Relaxed structures from a DFT study of MoO(acac) adsorbed on Mo(111)

They can include metastable forms and reference structures, such as a clean host or a free molecule. Learned potentials proposed many of the starting structures, and made any amorphous part.

A slab (C5H7Mo85O3), relaxed in rev-vdW-DF2 with the first 42 atoms held:
100
Lattice="11.7814 0 0 -5.8907 10.203 0 0 0 27.5" pbc="T T F"
Mo 9.257 0.486 6
Mo 1.683 1.943 6
Mo 5.891 3.401 6
Mo -1.683 4.859 6
Mo 2.525 6.316 6
Mo 6.732 7.774 6
Mo -0.841 9.231 6
Mo 6.732 0.972 6.909
Mo -0.841 2.429 6.909
Mo 3.366 3.887 6.909
Mo 7.574 5.344 6.909
Mo 0 6.802 6.909
Mo 4.208 8.26 6.909
Mo -3.366 9.717 6.909
Mo 0 0 7.818
Mo 4.208 1.458 7.818
Mo 8.415 2.915 7.818
Mo 0.842 4.373 7.818
Mo 5.049 5.83 7.818
Mo -2.525 7.288 7.818
Mo 1.683 8.745 7.818
Mo 9.257 0.486 8.727
Mo 1.683 1.943 8.727
Mo 5.891 3.401 8.727
Mo -1.683 4.859 8.727
Mo 2.525 6.316 8.727
Mo 6.732 7.774 8.727
Mo -0.841 9.231 8.727
Mo 6.732 0.972 9.636
Mo -0.841 2.429 9.636
Mo 3.366 3.887 9.636
Mo 7.574 5.344 9.636
Mo 0 6.802 9.636
Mo 4.208 8.26 9.636
Mo -3.366 9.717 9.636
Mo 0 0 10.545
Mo 4.208 1.458 10.545
Mo 8.415 2.915 10.545
Mo 0.842 4.373 10.545
Mo 5.049 5.83 10.545
Mo -2.525 7.288 10.545
Mo 1.683 8.745 10.545
Mo -1.687 4.859 11.444
Mo 9.254 0.49 11.463
Mo 1.672 1.946 11.466
Mo 5.895 3.401 11.472
Mo 2.52 6.315 11.474
Mo 6.733 7.772 11.469
Mo -0.836 9.23 11.469
Mo 6.732 0.964 12.381
Mo -0.845 2.434 12.385
Mo 3.364 3.881 12.386
Mo 7.576 5.355 12.403
Mo -0.015 6.787 12.366
Mo 4.207 8.249 12.385
Mo -3.37 9.713 12.385
Mo 11.774 0.003 13.293
Mo 4.195 1.459 13.291
Mo 8.409 2.927 13.309
Mo 0.821 4.394 13.3
Mo 5.061 5.832 13.301
Mo -2.512 7.274 13.283
Mo 1.664 8.719 13.301
Mo 9.256 0.455 14.226
Mo 5.897 3.397 14.242
Mo -1.69 4.863 14.224
Mo 2.513 6.292 14.229
Mo -0.865 9.212 14.212
Mo 1.677 1.957 14.255
Mo 6.79 7.758 14.28
Mo 6.719 0.937 15.004
Mo 3.365 3.876 15.011
Mo 4.198 8.253 15.001
Mo -3.373 9.742 15.011
Mo -0.843 2.404 15.063
Mo 7.501 5.335 15.15
Mo 0.056 6.822 15.164
Mo 4.179 1.474 15.742
Mo 8.436 2.811 15.81
Mo 4.991 5.854 15.762
Mo 1.713 8.825 15.793
Mo 5.862 10.193 15.754
Mo 0.825 4.291 15.912
Mo -2.53 7.39 15.925
Mo -1.746 4.901 16.755
O 8.111 4.474 16.957
C 0.17 7.435 17.406
C 0.81 6.155 17.579
C -1.254 7.748 17.675
O 0.08 5 17.776
H 0.837 8.267 17.757
O -2.132 6.68 17.87
H 2.804 6.932 17.911
H 2.683 5.159 18.058
H -0.977 9.816 18.192
C 2.16 6.108 18.255
C -1.532 8.938 18.56
H -2.603 9.181 18.567
H 2.006 6.202 19.347
H -1.209 8.735 19.6

A slab (C5H7Mo85O3), relaxed in rev-vdW-DF2 with the first 42 atoms held:
100
Lattice="11.7814 0 0 -5.8907 10.203 0 0 0 27.5" pbc="T T F"
Mo 9.257 0.486 6
Mo 1.683 1.943 6
Mo 5.891 3.401 6
Mo -1.683 4.859 6
Mo 2.525 6.316 6
Mo 6.732 7.774 6
Mo -0.841 9.231 6
Mo 6.732 0.972 6.909
Mo -0.841 2.429 6.909
Mo 3.366 3.887 6.909
Mo 7.574 5.344 6.909
Mo 0 6.802 6.909
Mo 4.208 8.26 6.909
Mo -3.366 9.717 6.909
Mo 0 0 7.818
Mo 4.208 1.458 7.818
Mo 8.415 2.915 7.818
Mo 0.842 4.373 7.818
Mo 5.049 5.83 7.818
Mo -2.525 7.288 7.818
Mo 1.683 8.745 7.818
Mo 9.257 0.486 8.727
Mo 1.683 1.943 8.727
Mo 5.891 3.401 8.727
Mo -1.683 4.859 8.727
Mo 2.525 6.316 8.727
Mo 6.732 7.774 8.727
Mo -0.841 9.231 8.727
Mo 6.732 0.972 9.636
Mo -0.841 2.429 9.636
Mo 3.366 3.887 9.636
Mo 7.574 5.344 9.636
Mo 0 6.802 9.636
Mo 4.208 8.26 9.636
Mo -3.366 9.717 9.636
Mo 0 0 10.545
Mo 4.208 1.458 10.545
Mo 8.415 2.915 10.545
Mo 0.842 4.373 10.545
Mo 5.049 5.83 10.545
Mo -2.525 7.288 10.545
Mo 1.683 8.745 10.545
Mo 2.527 6.319 11.445
Mo 9.266 0.485 11.475
Mo 1.679 1.949 11.469
Mo 5.885 3.404 11.462
Mo -1.675 4.86 11.469
Mo 6.722 7.771 11.47
Mo -0.846 9.232 11.465
Mo 6.734 0.962 12.379
Mo -0.838 2.422 12.396
Mo 3.363 3.891 12.393
Mo 7.583 5.331 12.386
Mo 0.011 6.81 12.369
Mo 4.192 8.267 12.398
Mo -3.371 9.708 12.383
Mo 4.184 1.464 13.291
Mo 8.411 2.902 13.289
Mo 0.843 4.399 13.315
Mo 5.038 5.839 13.299
Mo -2.513 7.285 13.293
Mo 1.684 8.744 13.282
Mo 5.881 10.19 13.305
Mo 5.9 3.364 14.245
Mo -1.671 4.845 14.232
Mo 2.507 6.344 14.232
Mo 6.726 7.752 14.234
Mo -0.824 9.225 14.228
Mo 9.232 0.429 14.298
Mo 1.654 1.935 14.262
Mo 6.706 0.972 15.015
Mo -0.848 2.428 15.021
Mo 7.6 5.325 14.999
Mo -3.372 9.682 15.011
Mo 3.351 3.88 15.07
Mo -0.059 6.851 15.123
Mo 4.238 8.278 15.142
Mo 4.172 1.457 15.746
Mo 8.411 2.904 15.73
Mo 0.052 0.035 15.773
Mo 5.097 5.738 15.794
Mo -2.538 7.277 15.772
Mo 0.893 4.343 15.855
Mo 1.562 8.869 15.957
Mo 2.533 6.443 16.742
O 4.362 7.2 16.96
O 0.67 5.801 17.434
C -0.484 6.666 17.405
H -1.783 4.986 17.837
C -0.23 8.056 17.784
O 2.168 8.211 17.928
H -1.149 8.637 17.932
C -1.6 6.006 18.204
H -2.561 6.563 18.153
C 0.929 8.726 18.166
H 7.602 0.466 18.663
H 5.834 0.302 18.884
C 0.909 9.989 18.98
H -1.325 5.971 19.275
H 1.071 9.743 20.044

A slab (C5H7Mo85O3), relaxed in rev-vdW-DF2 with the first 42 atoms held:
100
Lattice="11.7814 0 0 -5.8907 10.203 0 0 0 27.5" pbc="T T F"
Mo 9.257 0.486 6
Mo 1.683 1.943 6
Mo 5.891 3.401 6
Mo -1.683 4.859 6
Mo 2.525 6.316 6
Mo 6.732 7.774 6
Mo -0.841 9.231 6
Mo 6.732 0.972 6.909
Mo -0.841 2.429 6.909
Mo 3.366 3.887 6.909
Mo 7.574 5.344 6.909
Mo 0 6.802 6.909
Mo 4.208 8.26 6.909
Mo -3.366 9.717 6.909
Mo 0 0 7.818
Mo 4.208 1.458 7.818
Mo 8.415 2.915 7.818
Mo 0.842 4.373 7.818
Mo 5.049 5.83 7.818
Mo -2.525 7.288 7.818
Mo 1.683 8.745 7.818
Mo 9.257 0.486 8.727
Mo 1.683 1.943 8.727
Mo 5.891 3.401 8.727
Mo -1.683 4.859 8.727
Mo 2.525 6.316 8.727
Mo 6.732 7.774 8.727
Mo -0.841 9.231 8.727
Mo 6.732 0.972 9.636
Mo -0.841 2.429 9.636
Mo 3.366 3.887 9.636
Mo 7.574 5.344 9.636
Mo 0 6.802 9.636
Mo 4.208 8.26 9.636
Mo -3.366 9.717 9.636
Mo 0 0 10.545
Mo 4.208 1.458 10.545
Mo 8.415 2.915 10.545
Mo 0.842 4.373 10.545
Mo 5.049 5.83 10.545
Mo -2.525 7.288 10.545
Mo 1.683 8.745 10.545
Mo 2.521 6.316 11.444
Mo 9.262 0.484 11.47
Mo 1.681 1.947 11.463
Mo 5.88 3.404 11.466
Mo -1.679 4.859 11.472
Mo 6.728 7.773 11.475
Mo -0.841 9.23 11.469
Mo 6.728 0.967 12.385
Mo -0.842 2.421 12.381
Mo 3.363 3.892 12.385
Mo 7.571 5.339 12.386
Mo 0.002 6.813 12.403
Mo 4.193 8.245 12.366
Mo -3.366 9.706 12.385
Mo 4.2 1.461 13.293
Mo 8.402 2.917 13.29
Mo 0.836 4.385 13.309
Mo 5.029 5.851 13.3
Mo -2.513 7.29 13.301
Mo 1.696 8.732 13.283
Mo 5.872 10.177 13.301
Mo 9.233 0.467 14.212
Mo 1.682 1.913 14.226
Mo -1.677 4.854 14.242
Mo 2.517 6.321 14.225
Mo 6.721 7.749 14.23
Mo 5.885 3.415 14.255
Mo -0.783 9.216 14.28
Mo 6.725 0.997 15.011
Mo -0.855 2.394 15.003
Mo 7.572 5.334 15.011
Mo -3.376 9.71 15.002
Mo 3.365 3.862 15.063
Mo -0.073 6.793 15.15
Mo 4.263 8.28 15.164
Mo 8.387 2.931 15.742
Mo 0.03 0.079 15.793
Mo 4.179 1.448 15.754
Mo 0.862 4.268 15.81
Mo -2.583 7.312 15.763
Mo 5.033 5.75 15.912
Mo 1.678 8.848 15.927
Mo 2.461 6.358 16.755
O 0.536 5.931 16.956
C 4.375 8.893 17.409
C 5.015 7.614 17.582
C 2.95 9.205 17.679
O 4.286 6.459 17.777
H 5.041 9.727 17.758
O 2.074 8.134 17.872
H -4.776 8.396 17.928
H 6.891 6.62 18.05
H 9.113 1.069 18.206
C 6.365 7.565 18.259
C 8.56 0.187 18.57
H 7.488 0.429 18.577
H 6.208 7.643 19.351
H 2.991 10.184 19.609

A slab (C5H7Mo85O3), relaxed in rev-vdW-DF2 with the first 42 atoms held:
100
Lattice="11.7814 0 0 -5.8907 10.203 0 0 0 27.5" pbc="T T F"
Mo 9.257 0.486 6
Mo 1.683 1.943 6
Mo 5.891 3.401 6
Mo -1.683 4.859 6
Mo 2.525 6.316 6
Mo 6.732 7.774 6
Mo -0.841 9.231 6
Mo 6.732 0.972 6.909
Mo -0.841 2.429 6.909
Mo 3.366 3.887 6.909
Mo 7.574 5.344 6.909
Mo 0 6.802 6.909
Mo 4.208 8.26 6.909
Mo -3.366 9.717 6.909
Mo 0 0 7.818
Mo 4.208 1.458 7.818
Mo 8.415 2.915 7.818
Mo 0.842 4.373 7.818
Mo 5.049 5.83 7.818
Mo -2.525 7.288 7.818
Mo 1.683 8.745 7.818
Mo 9.257 0.486 8.727
Mo 1.683 1.943 8.727
Mo 5.891 3.401 8.727
Mo -1.683 4.859 8.727
Mo 2.525 6.316 8.727
Mo 6.732 7.774 8.727
Mo -0.841 9.231 8.727
Mo 6.732 0.972 9.636
Mo -0.841 2.429 9.636
Mo 3.366 3.887 9.636
Mo 7.574 5.344 9.636
Mo 0 6.802 9.636
Mo 4.208 8.26 9.636
Mo -3.366 9.717 9.636
Mo 0 0 10.545
Mo 4.208 1.458 10.545
Mo 8.415 2.915 10.545
Mo 0.842 4.373 10.545
Mo 5.049 5.83 10.545
Mo -2.525 7.288 10.545
Mo 1.683 8.745 10.545
Mo -0.848 9.238 11.445
Mo 9.253 0.482 11.462
Mo 1.687 1.939 11.474
Mo 5.888 3.399 11.465
Mo -1.681 4.857 11.467
Mo 2.521 6.316 11.475
Mo 6.73 7.781 11.469
Mo 6.721 0.965 12.385
Mo -0.838 2.426 12.378
Mo 3.362 3.89 12.391
Mo 7.57 5.346 12.383
Mo -0.007 6.811 12.367
Mo 4.207 8.257 12.389
Mo -3.369 9.696 12.399
Mo 4.197 1.442 13.31
Mo 8.412 2.893 13.287
Mo 0.819 4.397 13.306
Mo 5.05 5.836 13.285
Mo -2.51 7.291 13.278
Mo 1.657 8.73 13.3
Mo 5.891 10.2 13.302
Mo 9.248 0.461 14.245
Mo 1.696 1.938 14.236
Mo 5.9 3.427 14.249
Mo -1.708 4.879 14.215
Mo 2.509 6.329 14.238
Mo -0.854 9.216 14.223
Mo 6.786 7.777 14.286
Mo -0.837 2.438 15.004
Mo 3.347 3.914 15.009
Mo 7.575 5.322 15.007
Mo 4.203 8.254 15.01
Mo 6.739 0.978 15.06
Mo -3.437 9.746 15.149
Mo 0.033 6.753 15.165
Mo 8.41 2.886 15.75
Mo 5.056 5.843 15.726
Mo 11.688 0.026 15.772
Mo 4.244 1.531 15.803
Mo 0.814 4.28 15.792
Mo -2.569 7.193 15.924
Mo 1.698 8.836 15.913
Mo -0.923 9.209 16.754
O 3.333 0.11 16.961
C -0.087 6.145 17.417
C 0.981 7.093 17.592
C -1.528 6.386 17.676
H 0.22 5.125 17.768
O 0.739 8.437 17.776
H 2.543 5.63 17.917
O -1.944 7.704 17.873
H 3.095 7.319 18.04
H -2.048 4.364 18.196
C 2.258 6.637 18.256
C -2.233 5.388 18.562
H 8.463 5.564 18.564
H 2.093 6.619 19.349
H -1.863 5.457 19.602

A slab (C5H7Mo85O3), relaxed in rev-vdW-DF2 with the first 42 atoms held:
100
Lattice="11.7814 0 0 -5.8907 10.203 0 0 0 27.5" pbc="T T F"
Mo 9.257 0.486 6
Mo 1.683 1.943 6
Mo 5.891 3.401 6
Mo -1.683 4.859 6
Mo 2.525 6.316 6
Mo 6.732 7.774 6
Mo -0.841 9.231 6
Mo 6.732 0.972 6.909
Mo -0.841 2.429 6.909
Mo 3.366 3.887 6.909
Mo 7.574 5.344 6.909
Mo 0 6.802 6.909
Mo 4.208 8.26 6.909
Mo -3.366 9.717 6.909
Mo 0 0 7.818
Mo 4.208 1.458 7.818
Mo 8.415 2.915 7.818
Mo 0.842 4.373 7.818
Mo 5.049 5.83 7.818
Mo -2.525 7.288 7.818
Mo 1.683 8.745 7.818
Mo 9.257 0.486 8.727
Mo 1.683 1.943 8.727
Mo 5.891 3.401 8.727
Mo -1.683 4.859 8.727
Mo 2.525 6.316 8.727
Mo 6.732 7.774 8.727
Mo -0.841 9.231 8.727
Mo 6.732 0.972 9.636
Mo -0.841 2.429 9.636
Mo 3.366 3.887 9.636
Mo 7.574 5.344 9.636
Mo 0 6.802 9.636
Mo 4.208 8.26 9.636
Mo -3.366 9.717 9.636
Mo 0 0 10.545
Mo 4.208 1.458 10.545
Mo 8.415 2.915 10.545
Mo 0.842 4.373 10.545
Mo 5.049 5.83 10.545
Mo -2.525 7.288 10.545
Mo 1.683 8.745 10.545
Mo 5.892 3.406 11.442
Mo 9.251 0.487 11.472
Mo 1.674 1.942 11.465
Mo -1.687 4.863 11.469
Mo 2.529 6.311 11.466
Mo 6.739 7.774 11.476
Mo -0.839 9.228 11.465
Mo 6.727 0.974 12.388
Mo -0.842 2.424 12.394
Mo 3.368 3.876 12.386
Mo 7.563 5.334 12.368
Mo -0.005 6.8 12.391
Mo 4.207 8.255 12.395
Mo -3.373 9.703 12.391
Mo 11.774 0.002 13.3
Mo 4.194 1.45 13.263
Mo 8.395 2.946 13.288
Mo 0.846 4.378 13.293
Mo 5.074 5.812 13.294
Mo -2.538 7.27 13.313
Mo 1.681 8.74 13.292
Mo 9.236 0.52 14.247
Mo 1.711 1.923 14.248
Mo 5.868 3.365 14.201
Mo -1.698 4.828 14.22
Mo 2.559 6.315 14.245
Mo 6.707 7.747 14.23
Mo -0.867 9.269 14.242
Mo 6.706 0.925 15.03
Mo -0.827 2.434 15.01
Mo 3.328 3.861 15.035
Mo -0.014 6.806 15.004
Mo 4.203 8.277 15.012
Mo -3.379 9.695 15.02
Mo 7.612 5.394 15.165
Mo 11.751 0.011 15.739
Mo 0.847 4.389 15.745
Mo 1.678 8.726 15.746
Mo -2.466 7.335 15.798
Mo 8.351 2.866 15.936
Mo 4.979 5.75 15.931
Mo 4.207 1.456 15.972
Mo 5.856 3.369 16.761
C 7.992 5.738 17.409
C 8.547 4.394 17.641
O 4.719 2.05 17.696
C 6.611 6.137 17.656
H -3.08 6.529 17.776
O 7.698 3.335 17.875
O 5.627 5.217 17.871
H 7.011 8.245 17.902
H -1.2 5.02 17.971
H 5.317 7.775 18.236
H -1.504 3.297 18.346
C 6.367 7.463 18.333
C -1.928 4.31 18.395
H 6.605 7.364 19.409
H -2.094 4.57 19.458
